Relaxed structures from a DFT study of an O vacancy in amorphous In-Ga-Zn oxide (In:Ga:Zn = 1:4:1)

They can include metastable forms and reference structures, such as a clean host or a free molecule. Learned potentials proposed many of the starting structures, and made any amorphous part.

A periodic cell (Ga48In12O101Zn12, charge +2), relaxed in r2SCAN:
173
Lattice="12.8658 0 0 0 12.8658 0 0 0 12.8658" pbc="T T T"
Zn 3.429 7.742 0.028
O 10.292 1.501 0.068
Ga 0.066 7.342 0.202
O 12.496 3.509 0.404
O 4.686 6.404 0.388
Ga 9.757 6.578 0.371
O 0.048 9.161 0.415
O 7.382 1.995 0.541
Ga 8.717 0.726 0.649
O 1.764 6.672 0.621
In 6.63 7.075 0.594
O 4.2 0.482 0.768
Zn 7.446 10.436 0.764
Ga 4.137 11.317 0.775
Ga 7.942 3.864 0.86
Zn 4.692 4.555 0.927
O 9.63 4.75 0.999
O 2.237 11.564 1.031
O 11.492 6.721 1.095
Ga 5.672 1.59 1.301
Ga 11.551 2.125 1.252
In 2.041 0.791 1.451
O 6.445 8.953 1.544
O 6.678 5.124 1.608
O 12.804 0.879 1.743
Zn 11.865 4.856 1.671
O 9.003 10.143 1.919
O 3.037 4.34 1.952
Ga 12.341 9.57 2.128
Ga 1.974 5.755 2.223
O 8.9 6.956 2.165
O 9.256 0.415 2.409
O 5.313 3.014 2.402
O 11.669 11.3 2.365
O 4.415 10.758 2.533
O 6.361 0.458 2.691
Ga 9.848 11.57 2.652
O 11.101 3.102 2.754
O 8.13 3.38 2.786
Ga 9.257 8.566 2.833
O 0.378 5.3 2.933
O 1.048 9.444 2.995
O 2.429 1.966 3.093
Ga 5.556 9.367 3.075
Zn 2.492 10.75 3.056
In 9.325 5.112 3.163
Ga 12.756 12.571 3.168
O 2.749 7.029 3.349
O 11.063 8.782 3.277
Ga 3.737 3.303 3.387
Ga 6.446 4.284 3.421
O 1.64 12.416 3.637
In 7.999 1.531 3.857
O 5.602 7.754 4.006
O 4.74 4.841 4.121
Ga 5.644 12.321 4.058
O 6.436 10.646 4.157
Ga 4.223 6.55 4.343
Ga 1.762 8.317 4.287
Ga 11.307 2.276 4.38
O 11.737 0.437 4.493
O 7.568 5.546 4.455
O 8.353 8.653 4.484
O 9.443 11.391 4.465
Ga 2.739 0.861 4.595
O 10.626 5.675 4.615
O 3.055 9.549 4.702
O 4.135 2.135 4.864
In 12.744 5.44 4.928
O 6.802 3.06 4.996
O 0.236 7.6 4.973
Ga 11.656 8.793 5.031
O 4.019 12.313 4.99
O 9.644 2.053 5.133
Ga 7.241 7.258 5.065
Ga 7.989 10.389 5.067
O 6.753 0.404 5.342
O 12.419 3.287 5.403
O 12.138 10.632 5.365
Ga 10.853 11.988 5.519
Ga 5.645 1.917 5.865
O 1.738 4.753 5.873
O 3.474 6.951 6.017
Ga 3.438 10.812 5.971
O 1.829 1.424 6.181
Zn 7.614 4.338 6.192
Ga 1.072 3.106 6.416
Ga 10.19 5.813 6.44
O 6.256 7.488 6.603
O 10.916 8.471 6.648
O 1.81 11.476 6.616
O 8.694 6.886 6.667
O 11.966 5.905 6.935
O 8.06 10.631 6.851
Ga 9.752 2.411 6.97
O 9.396 4.226 6.973
Ga 4.586 8.109 6.969
O 4.716 9.94 6.952
Ga 0.302 10.453 6.953
O 10.182 12.679 7.025
Zn 7.895 12.692 7.058
Ga 2.597 5.76 7.196
O 0.977 8.837 7.262
Zn 9.174 8.884 7.338
Ga 1.934 0.216 7.572
O 8.207 1.681 7.631
O 5.185 2.187 7.598
O 6.547 4.998 7.64
Ga 12.661 7.478 7.612
O 11.266 2.023 7.957
Ga 7.34 6.706 8.005
O 3.533 4.44 8.107
O 12.02 11.041 8.247
O 6.297 12.448 8.172
Ga 11.479 0.07 8.348
O 0.955 3.32 8.271
O 1.47 6.611 8.427
In 6.344 10.395 8.433
O 3.476 12.458 8.363
Ga 5.37 3.925 8.539
O 4.109 7.549 8.627
O 7.624 8.652 8.568
O 0.515 0.409 8.666
Ga 4.975 0.751 8.841
Ga 12.127 3.233 9.041
O 11.781 7.871 9.233
Ga 2.519 3.476 9.303
Ga 2.42 8.004 9.322
Ga 7.964 1.803 9.441
O 11.301 4.755 9.563
Ga 3.086 11.117 9.64
O 3.46 1.974 9.687
O 8.069 6.401 9.667
O 6.42 2.728 9.774
O 4.618 10.179 9.771
O 1.825 9.695 9.869
In 11.886 9.848 9.954
O 9.343 2.827 10.106
O 11.008 12.849 10.149
O 5.074 4.862 10.225
Ga 11.686 6.373 10.315
O 8.191 0.243 10.367
In 9.102 4.818 10.444
Zn 4.894 6.756 10.367
O 9.869 9.827 10.461
In 8.209 8.408 10.624
O 7.085 10.459 10.574
Zn 9.455 11.655 10.622
In 0.46 0.151 10.748
O 5.32 0.263 10.672
O 12.468 2.235 10.656
Zn 10.52 1.659 11.031
O 1.859 4.066 10.954
O 3.042 7.288 10.961
O 2.475 12.156 11.051
Ga 6.022 3.707 11.3
Ga 6.81 12.196 11.277
O 10.235 6.276 11.433
O 0.24 6.752 11.358
O 6.027 8.024 11.361
Ga 5.324 9.726 11.4
O 12.725 11.13 11.381
Zn 1.958 5.851 11.47
In 3.723 1.222 11.614
Ga 0.712 3.034 11.928
O 7.577 4.438 11.963
In 1.588 10.375 12.21
O 1.665 1.484 12.321
O 4.916 2.894 12.55
O 8.427 7.767 12.623
O 3.594 9.65 12.579
O 5.709 11.137 12.646
O 8.188 12.031 12.711

A periodic cell (Ga48In12O101Zn12, charge +2), relaxed in HSE06:
173
Lattice="12.8658 0 0 0 12.8658 0 0 0 12.8658" pbc="T T T"
Zn 3.424 7.734 0.021
O 10.3 1.471 0.074
Ga 0.063 7.351 0.214
O 12.497 3.488 0.388
O 4.703 6.419 0.399
Ga 9.765 6.567 0.375
O 0.048 9.168 0.426
O 7.386 2.01 0.57
O 1.755 6.672 0.635
In 6.636 7.087 0.599
Ga 8.712 0.736 0.659
O 4.219 0.478 0.758
Zn 7.44 10.454 0.772
Ga 4.133 11.304 0.766
Ga 7.937 3.874 0.876
Zn 4.691 4.567 0.935
O 9.62 4.757 1.029
O 2.245 11.572 1.015
O 11.499 6.704 1.094
Ga 11.568 2.103 1.242
Ga 5.672 1.597 1.312
In 2.056 0.784 1.434
O 6.688 5.142 1.616
O 6.473 8.949 1.559
O 12.828 0.865 1.724
Zn 11.869 4.83 1.671
O 9.006 10.161 1.917
O 3.039 4.348 1.965
Ga 12.334 9.587 2.133
Ga 1.967 5.754 2.234
O 8.913 6.982 2.161
O 9.228 0.414 2.418
O 5.319 3.029 2.401
O 11.664 11.315 2.366
O 4.395 10.711 2.506
O 6.35 0.487 2.719
O 11.118 3.067 2.739
Ga 9.847 11.583 2.657
O 8.128 3.403 2.808
Ga 9.253 8.59 2.834
O 0.38 5.273 2.939
O 1.04 9.455 2.991
O 2.471 1.94 3.067
Ga 5.562 9.372 3.072
Zn 2.491 10.749 3.06
In 9.295 5.153 3.163
Ga 12.763 12.579 3.159
O 11.055 8.808 3.281
Ga 3.745 3.303 3.382
Ga 6.441 4.298 3.425
O 2.733 7.022 3.368
O 1.639 12.417 3.637
In 7.995 1.558 3.862
O 5.585 7.77 4.019
O 4.737 4.851 4.112
O 6.434 10.667 4.144
Ga 5.657 12.347 4.088
Ga 1.742 8.323 4.277
Ga 11.302 2.276 4.375
Ga 4.214 6.555 4.35
O 11.735 0.439 4.476
O 7.555 5.568 4.454
O 8.333 8.666 4.476
O 9.444 11.39 4.465
Ga 2.743 0.857 4.585
O 10.619 5.641 4.607
O 3.033 9.543 4.708
O 4.129 2.142 4.868
In 12.737 5.435 4.923
O 0.212 7.588 4.921
O 6.795 3.076 5.002
Ga 11.66 8.798 5.035
O 4.017 12.304 4.979
O 9.646 2.039 5.136
Ga 7.224 7.274 5.062
Ga 7.983 10.401 5.059
O 6.75 0.434 5.354
O 12.418 3.28 5.398
O 12.133 10.637 5.37
Ga 10.856 11.993 5.507
Ga 5.636 1.943 5.87
O 1.721 4.75 5.886
O 3.497 6.931 6.037
Ga 3.436 10.801 5.965
O 1.83 1.419 6.168
Zn 7.608 4.358 6.196
Ga 1.064 3.098 6.413
Ga 10.187 5.807 6.427
O 6.265 7.491 6.611
O 10.901 8.482 6.64
O 1.815 11.462 6.627
O 8.698 6.882 6.662
O 8.043 10.634 6.84
O 11.959 5.922 6.914
Ga 9.755 2.412 6.968
O 9.396 4.222 6.955
Ga 4.594 8.101 6.982
O 4.71 9.931 6.95
Ga 0.295 10.452 6.952
O 10.203 12.67 7.02
Zn 7.875 12.699 7.068
Ga 2.591 5.751 7.196
O 0.943 8.823 7.193
Zn 9.159 8.889 7.326
Ga 1.928 0.21 7.556
O 5.193 2.196 7.608
Ga 12.653 7.478 7.615
O 8.229 1.672 7.651
O 6.55 5.007 7.654
O 11.26 2.023 7.966
Ga 7.358 6.708 8.005
O 3.533 4.45 8.126
O 6.281 12.439 8.176
Ga 11.476 0.064 8.346
O 0.963 3.295 8.269
O 12.029 11.031 8.258
O 1.482 6.632 8.415
In 6.338 10.395 8.432
O 3.46 12.476 8.373
O 0.508 0.398 8.649
Ga 5.376 3.931 8.552
O 4.129 7.564 8.645
O 7.615 8.657 8.572
Ga 4.969 0.752 8.844
Ga 12.139 3.218 9.047
O 11.79 7.863 9.242
Ga 2.521 3.47 9.306
Ga 2.441 7.993 9.334
Ga 7.979 1.809 9.454
O 11.331 4.745 9.563
Ga 3.083 11.115 9.631
O 3.479 1.988 9.704
O 8.112 6.41 9.657
O 6.437 2.732 9.778
O 1.85 9.685 9.834
O 4.628 10.204 9.769
In 11.86 9.838 9.947
O 9.349 2.834 10.131
O 11.008 12.838 10.145
O 5.098 4.859 10.232
Ga 11.691 6.361 10.322
O 8.188 0.239 10.363
Zn 4.897 6.75 10.379
In 9.099 4.819 10.462
O 9.86 9.818 10.469
In 8.196 8.41 10.621
O 7.087 10.463 10.57
Zn 9.45 11.652 10.617
In 0.463 0.126 10.718
O 5.322 0.271 10.675
O 12.485 2.202 10.655
O 1.84 4.064 10.945
Zn 10.53 1.649 11.037
O 3.042 7.258 10.963
O 2.457 12.15 11.037
Ga 6.034 3.698 11.304
O 12.737 11.106 11.349
Ga 6.806 12.196 11.271
O 0.231 6.769 11.37
O 6.028 8.035 11.362
Ga 5.321 9.728 11.389
Zn 1.927 5.847 11.48
O 10.257 6.229 11.45
In 3.739 1.231 11.618
Ga 0.722 3.009 11.923
O 7.586 4.424 11.97
In 1.584 10.385 12.209
O 1.698 1.485 12.321
O 4.925 2.899 12.553
O 8.424 7.723 12.598
O 3.572 9.648 12.559
O 5.699 11.12 12.638
O 8.154 12.057 12.719

A periodic cell (Ga48In12O101Zn12, charge +2), relaxed in r2SCAN:
173
Lattice="12.8658 0 0 0 12.8658 0 0 0 12.8658" pbc="T T T"
O 4.732 6.324 0.022
O 10.313 1.515 0.091
Ga 0.09 7.33 0.172
O 12.543 3.541 0.42
Ga 9.765 6.596 0.39
O 0.006 9.159 0.38
O 7.408 1.96 0.516
In 6.63 7.089 0.538
Ga 8.747 0.688 0.645
O 4.266 0.462 0.746
O 1.763 6.825 0.702
Zn 7.556 10.308 0.749
Ga 7.952 3.858 0.809
Zn 4.712 4.553 0.825
Ga 4.181 11.255 0.75
O 9.608 4.757 0.957
O 2.295 11.55 1.007
O 11.512 6.711 1.095
Ga 11.592 2.155 1.25
Ga 5.722 1.558 1.314
In 2.083 0.774 1.425
O 6.669 5.154 1.542
O 6.435 8.927 1.521
O 12.846 0.902 1.728
Zn 11.984 4.896 1.696
O 3.102 4.421 1.918
O 9.083 10.104 1.966
Ga 12.424 9.561 2.118
Ga 2.025 5.832 2.205
O 8.967 6.958 2.187
O 5.354 3.028 2.346
O 9.299 0.393 2.41
O 11.741 11.29 2.402
O 4.471 10.773 2.535
O 6.42 0.477 2.708
O 8.154 3.392 2.73
Ga 9.916 11.555 2.662
O 11.15 3.144 2.754
Ga 9.381 8.538 2.89
O 2.479 1.995 3.037
O 0.464 5.361 2.983
O 1.119 9.447 3.017
In 9.403 5.085 3.125
Ga 5.616 9.387 3.075
Zn 2.545 10.771 3.064
Ga 12.81 12.599 3.151
Ga 3.78 3.338 3.321
O 2.883 7.117 3.251
O 11.183 8.774 3.328
Ga 6.497 4.31 3.364
O 1.698 12.45 3.621
In 8.071 1.55 3.835
O 5.683 7.778 4.007
O 4.807 4.849 4.085
O 6.523 10.669 4.136
Ga 5.699 12.329 4.056
Ga 4.302 6.557 4.276
Ga 1.907 8.325 4.295
Ga 11.395 2.32 4.387
O 7.621 5.568 4.42
O 11.813 0.472 4.487
O 8.429 8.664 4.507
O 9.566 11.373 4.488
Ga 2.771 0.92 4.573
O 10.686 5.666 4.596
O 4.157 2.202 4.828
O 3.115 9.632 4.753
O 6.87 3.082 4.93
In 12.818 5.515 4.975
O 4.07 12.38 4.976
O 9.714 2.088 5.116
Ga 7.302 7.274 5.079
O 0.397 7.678 5.104
Ga 11.815 8.86 5.059
Ga 8.074 10.402 5.059
O 6.787 0.444 5.341
O 12.521 3.337 5.384
O 12.3 10.665 5.47
Ga 10.978 12.003 5.529
Ga 5.683 1.976 5.784
O 3.461 7.042 5.852
O 1.772 4.896 5.984
Ga 3.519 10.912 6.003
Zn 7.666 4.358 6.132
O 1.884 1.476 6.176
Ga 1.167 3.196 6.422
Ga 10.206 5.796 6.405
O 8.743 6.92 6.632
O 6.272 7.558 6.612
O 11.045 8.537 6.675
Ga 4.569 8.205 6.831
O 8.111 10.687 6.839
O 1.914 11.485 6.756
O 11.955 5.941 6.941
O 4.853 10.023 6.905
Ga 9.817 2.42 6.961
O 9.414 4.227 6.962
Zn 7.941 12.711 7.016
O 10.295 12.691 7.023
Ga 0.399 10.471 7.112
Ga 2.643 6.013 7.299
Zn 9.306 8.909 7.365
O 5.281 2.399 7.504
Ga 2.024 0.288 7.601
O 8.301 1.657 7.641
O 6.614 5.077 7.558
O 1.035 8.838 7.583
Ga 12.567 7.505 7.713
O 11.331 2.057 7.943
Ga 7.392 6.782 7.984
O 3.513 4.555 8.108
O 6.4 12.537 8.233
O 1.001 3.315 8.28
O 3.723 7.541 8.294
O 3.693 12.732 8.256
Ga 11.56 0.093 8.362
Ga 5.326 4.109 8.362
In 6.434 10.43 8.38
O 12.098 11.063 8.377
O 7.758 8.694 8.542
O 1.327 6.542 8.614
O 0.594 0.467 8.689
Ga 5.206 1.042 8.834
Ga 12.163 3.271 9.037
Ga 2.266 8.229 9.245
Ga 2.57 3.473 9.276
O 11.615 7.869 9.278
Ga 8.081 1.672 9.454
O 11.248 4.754 9.542
O 8.083 6.418 9.641
O 3.626 2.072 9.713
O 4.465 10.083 9.708
O 6.41 2.346 9.816
Ga 3.772 11.736 9.818
O 11.018 0.092 10.136
O 9.347 2.805 10.122
O 5.257 4.767 10.12
In 12.022 9.846 10.125
Ga 11.572 6.377 10.331
O 1.264 9.354 10.318
In 9.075 4.803 10.397
O 8.218 0.156 10.455
O 7.021 10.408 10.491
O 5.173 0.01 10.62
Zn 1.74 5.975 10.598
In 8.282 8.416 10.62
O 9.954 9.852 10.568
O 12.52 2.326 10.678
Zn 9.6 11.681 10.665
In 0.488 0.226 10.775
Zn 4.887 6.527 10.756
O 3.081 7.298 10.796
O 1.953 4.115 10.907
O 2.506 12.218 11.027
Zn 10.604 1.748 11.077
Ga 6.082 3.533 11.202
O 6.089 7.998 11.292
Ga 5.268 9.637 11.344
Ga 6.832 12.089 11.303
O 10.123 6.29 11.435
O 0.121 6.481 11.438
In 3.746 1.3 11.65
O 12.694 11.338 11.567
Ga 0.785 3.16 11.931
O 7.571 4.349 11.893
In 1.592 10.386 12.165
O 1.722 1.58 12.328
O 4.952 2.876 12.507
O 3.627 9.597 12.55
O 5.733 11.057 12.597
O 8.445 7.857 12.663
Zn 3.298 7.654 12.752
O 8.197 11.964 12.766

A periodic cell (Ga48In12O101Zn12, charge +2), relaxed in HSE06:
173
Lattice="12.8658 0 0 0 12.8658 0 0 0 12.8658" pbc="T T T"
O 4.745 6.337 0.027
O 10.324 1.487 0.098
Ga 0.086 7.331 0.182
O 12.548 3.521 0.406
Ga 9.777 6.577 0.391
O 0.001 9.158 0.386
In 6.634 7.1 0.531
O 7.41 1.987 0.552
O 4.285 0.462 0.742
Ga 8.74 0.712 0.664
O 1.755 6.83 0.722
Ga 4.167 11.23 0.735
Ga 7.941 3.876 0.824
Zn 4.71 4.56 0.827
Zn 7.514 10.365 0.787
O 9.595 4.76 0.993
O 2.3 11.555 0.982
O 11.52 6.687 1.096
Ga 11.611 2.134 1.241
Ga 5.724 1.562 1.331
In 2.101 0.764 1.409
O 6.672 5.174 1.548
O 6.466 8.92 1.54
O 0.007 0.888 1.708
Zn 11.986 4.866 1.704
O 3.102 4.426 1.927
O 9.075 10.131 1.964
Ga 12.409 9.577 2.112
Ga 2.017 5.827 2.214
O 8.982 6.987 2.182
O 5.357 3.042 2.344
O 9.276 0.402 2.427
O 11.732 11.304 2.398
O 4.445 10.714 2.502
O 6.414 0.507 2.743
O 11.17 3.109 2.742
Ga 9.912 11.573 2.67
O 8.149 3.421 2.756
Ga 9.367 8.568 2.886
O 2.52 1.969 3.015
O 0.465 5.341 2.993
O 1.104 9.46 3.004
In 9.369 5.132 3.129
Ga 5.617 9.387 3.075
Zn 2.542 10.769 3.062
Ga 12.817 12.604 3.136
Ga 3.787 3.336 3.315
O 2.863 7.106 3.273
O 11.168 8.8 3.327
Ga 6.489 4.327 3.367
O 1.697 12.449 3.616
In 8.068 1.584 3.844
O 5.662 7.793 4.024
O 4.801 4.858 4.074
O 6.519 10.692 4.122
Ga 5.717 12.36 4.096
Ga 4.291 6.561 4.286
Ga 1.879 8.334 4.269
Ga 11.39 2.315 4.382
O 7.605 5.594 4.421
O 11.813 0.468 4.468
O 8.407 8.68 4.499
O 9.57 11.367 4.491
Ga 2.776 0.914 4.561
O 10.679 5.637 4.588
O 4.153 2.206 4.833
O 3.087 9.62 4.758
O 6.862 3.102 4.938
In 12.813 5.507 4.974
O 4.067 12.366 4.963
O 9.717 2.074 5.121
Ga 7.285 7.294 5.085
O 0.38 7.675 5.074
Ga 11.81 8.863 5.057
Ga 8.066 10.416 5.053
O 6.783 0.477 5.363
O 12.521 3.328 5.378
O 12.304 10.661 5.475
Ga 10.989 12.002 5.516
Ga 5.674 2.009 5.794
O 3.486 7.013 5.877
O 1.754 4.89 5.998
Ga 3.518 10.895 5.993
Zn 7.658 4.383 6.135
O 1.886 1.468 6.16
Ga 1.16 3.185 6.418
Ga 10.199 5.79 6.391
O 8.747 6.923 6.624
O 6.278 7.567 6.625
O 11.036 8.549 6.67
Ga 4.571 8.197 6.845
O 8.093 10.694 6.831
O 1.926 11.468 6.77
O 9.411 4.223 6.944
O 11.944 5.956 6.917
O 4.85 10.016 6.899
Ga 9.82 2.42 6.963
Zn 7.917 12.719 7.029
O 10.325 12.68 7.014
Ga 0.4 10.464 7.113
Ga 2.632 6.01 7.303
Zn 9.295 8.918 7.36
O 5.3 2.424 7.52
Ga 2.027 0.282 7.582
O 6.616 5.098 7.569
O 1.01 8.825 7.577
O 8.329 1.642 7.669
Ga 12.541 7.508 7.709
O 11.332 2.058 7.943
Ga 7.413 6.79 7.987
O 3.509 4.566 8.125
O 6.383 12.533 8.245
O 1.016 3.28 8.276
O 3.702 7.558 8.297
O 3.688 12.767 8.267
Ga 11.571 0.09 8.351
Ga 5.321 4.137 8.361
In 6.423 10.434 8.386
O 12.111 11.054 8.384
O 7.748 8.702 8.545
O 1.319 6.536 8.611
O 0.598 0.453 8.67
Ga 5.215 1.06 8.847
Ga 12.181 3.25 9.042
Ga 2.24 8.208 9.245
Ga 2.576 3.462 9.276
O 11.613 7.853 9.284
Ga 8.103 1.667 9.476
O 11.283 4.737 9.538
O 8.144 6.43 9.627
O 3.655 2.09 9.735
O 4.488 10.115 9.697
O 6.431 2.323 9.839
Ga 3.782 11.758 9.814
O 11.026 0.087 10.118
O 9.355 2.808 10.149
O 5.287 4.769 10.119
In 12.026 9.829 10.113
Ga 11.582 6.357 10.333
O 1.258 9.344 10.312
O 8.229 0.135 10.45
In 9.079 4.8 10.414
O 7.031 10.411 10.49
O 5.175 0.014 10.634
Zn 1.725 5.962 10.598
In 8.271 8.426 10.615
O 9.96 9.837 10.553
Zn 9.612 11.668 10.598
In 0.501 0.202 10.745
O 12.542 2.288 10.677
Zn 4.883 6.523 10.767
O 3.073 7.276 10.792
O 1.933 4.102 10.893
O 2.501 12.215 11.011
Zn 10.617 1.731 11.083
Ga 6.094 3.527 11.2
O 6.087 8.005 11.284
Ga 5.26 9.636 11.329
Ga 6.832 12.086 11.303
O 0.127 6.521 11.433
O 10.165 6.215 11.46
O 12.703 11.328 11.539
In 3.768 1.308 11.659
Ga 0.797 3.13 11.929
O 7.577 4.34 11.897
In 1.586 10.384 12.149
O 1.756 1.576 12.33
O 4.96 2.888 12.503
O 3.605 9.591 12.522
O 8.446 7.789 12.624
O 5.713 11.033 12.585
Zn 3.286 7.642 12.743
O 8.116 12.018 12.805

A periodic cell (Ga48In12O101Zn12, charge +2), relaxed in r2SCAN:
173
Lattice="12.8658 0 0 0 12.8658 0 0 0 12.8658" pbc="T T T"
O 4.65 6.29 0.033
O 10.245 1.508 0.13
Ga 9.708 6.679 0.319
O 7.348 1.86 0.486
O 12.548 3.477 0.483
O 1.74 6.749 0.478
Ga 8.703 0.585 0.646
In 6.548 7.07 0.565
Zn 7.919 9.967 0.623
Ga 7.921 3.816 0.741
O 4.134 0.458 0.78
Zn 4.593 4.509 0.82
O 9.611 4.771 0.822
O 11.464 7.009 0.842
Ga 4.12 11.278 0.803
O 0.337 9.163 0.961
O 2.227 11.552 1.124
Zn 12.024 5.178 1.157
Ga 5.624 1.566 1.264
Ga 11.503 2.17 1.322
O 6.432 8.96 1.444
In 1.986 0.797 1.468
O 6.665 5.145 1.505
O 12.741 0.888 1.822
O 3.003 4.547 1.996
O 9.3 9.924 2.021
Ga 1.894 5.97 2.151
O 9.059 6.899 2.19
O 5.25 3.065 2.286
O 9.222 0.279 2.425
O 8.089 3.329 2.646
Ga 12.531 9.481 2.562
O 4.353 10.689 2.586
O 6.302 0.496 2.704
O 11.761 11.199 2.656
Ga 9.914 11.477 2.723
O 10.966 3.083 2.83
O 0.237 5.566 2.809
In 9.431 4.944 3.008
Ga 9.533 8.395 3.032
Ga 5.62 9.374 3.007
O 2.381 2.054 3.062
Zn 2.474 10.771 3.114
Ga 3.704 3.376 3.333
Ga 6.451 4.29 3.321
O 2.672 7.227 3.298
Ga 12.767 12.609 3.27
O 11.305 8.581 3.672
O 1.114 9.529 3.695
O 1.676 12.486 3.655
In 7.984 1.498 3.811
O 5.616 7.709 3.843
O 4.764 4.86 4.077
Ga 4.189 6.552 4.139
O 6.49 10.637 4.102
Ga 5.661 12.301 4.057
Ga 11.229 2.232 4.428
O 7.598 5.496 4.351
O 8.374 8.596 4.494
O 9.49 11.317 4.537
O 11.726 0.447 4.583
Ga 2.738 0.945 4.587
O 10.582 5.567 4.553
O 4.129 2.199 4.796
In 12.664 5.213 4.79
Ga 2.03 8.34 4.797
O 6.795 3.029 4.891
Ga 7.228 7.19 4.99
O 4.047 12.383 4.993
Ga 8 10.329 5.08
O 9.58 1.956 5.184
O 3.43 9.447 5.228
O 6.751 0.382 5.345
O 12.452 3.194 5.373
Ga 11.736 9.059 5.399
Ga 10.828 12.037 5.619
O 3.276 6.984 5.744
O 12.169 10.797 5.72
Ga 5.632 1.911 5.795
O 1.665 4.819 5.887
Zn 7.581 4.322 6.1
O 1.865 1.481 6.213
O 0.572 8.521 6.226
Ga 3.613 11.043 6.218
Ga 10.101 5.766 6.352
Ga 1.085 3.155 6.469
O 6.146 7.512 6.455
O 8.59 6.816 6.622
Ga 4.489 8.319 6.644
O 1.825 11.512 6.563
O 11.921 5.851 6.734
O 10.841 8.363 6.793
O 9.338 4.184 6.94
O 8.043 10.583 6.862
Ga 9.697 2.371 7.026
O 4.915 10.09 7.091
Zn 7.877 12.64 7.052
Ga 2.669 5.894 7.196
O 10.13 12.557 7.173
Ga 0.579 10.34 7.264
Zn 9.103 8.847 7.38
O 5.113 2.177 7.511
O 6.434 4.969 7.5
Ga 1.909 0.247 7.579
Ga 12.505 7.325 7.634
O 8.164 1.624 7.658
O 11.235 1.952 7.947
Ga 7.16 6.699 7.919
O 3.433 4.412 8.045
O 3.92 7.382 8.15
O 3.533 12.442 8.23
O 0.88 3.322 8.314
O 1.363 6.781 8.274
O 6.37 12.478 8.288
Ga 5.287 3.897 8.423
Ga 11.466 12.775 8.425
In 6.376 10.395 8.544
O 12.142 10.826 8.474
O 7.576 8.587 8.564
O 0.48 0.34 8.686
O 1.921 9.761 8.702
Ga 5.008 0.795 8.853
Ga 12.026 3.181 9.047
Ga 2.516 8.042 9.165
Ga 2.487 3.436 9.3
O 11.744 7.712 9.269
Ga 7.913 1.655 9.47
O 11.117 4.71 9.462
Ga 3.089 11.081 9.494
O 3.383 1.884 9.636
O 7.79 6.297 9.618
O 6.306 2.536 9.697
O 4.491 9.986 9.816
O 9.259 2.762 10.09
O 5.02 4.722 10.147
In 11.906 9.695 10.249
O 10.933 12.829 10.192
In 8.963 4.769 10.315
Ga 11.565 6.248 10.365
O 8.151 0.224 10.585
In 8.213 8.273 10.587
O 9.84 9.743 10.562
O 7.026 10.407 10.604
O 5.23 0.155 10.668
O 12.4 2.257 10.684
Zn 4.922 6.523 10.718
In 0.384 0.119 10.797
O 3.043 7.248 10.757
Zn 9.46 11.592 10.835
O 2.366 11.97 10.944
O 1.939 4.021 10.978
Zn 10.451 1.647 11.08
Ga 5.943 3.531 11.216
Zn 1.821 5.904 11.295
O 9.946 6.406 11.284
O 0.617 8.681 11.279
O 6.029 7.993 11.373
Ga 6.744 12.12 11.362
Ga 5.271 9.698 11.458
In 3.642 1.113 11.585
O 12.812 5.979 11.641
O 12.579 11.259 11.638
Ga 0.695 3.056 11.91
O 7.481 4.314 11.861
O 1.607 1.433 12.299
In 1.434 10.363 12.391
O 4.835 2.809 12.5
O 3.572 9.62 12.611
O 5.657 11.152 12.647
O 8.378 7.975 12.704
Ga 0.104 7.617 12.761
Zn 3.347 7.73 12.786
O 8.333 11.79 12.752
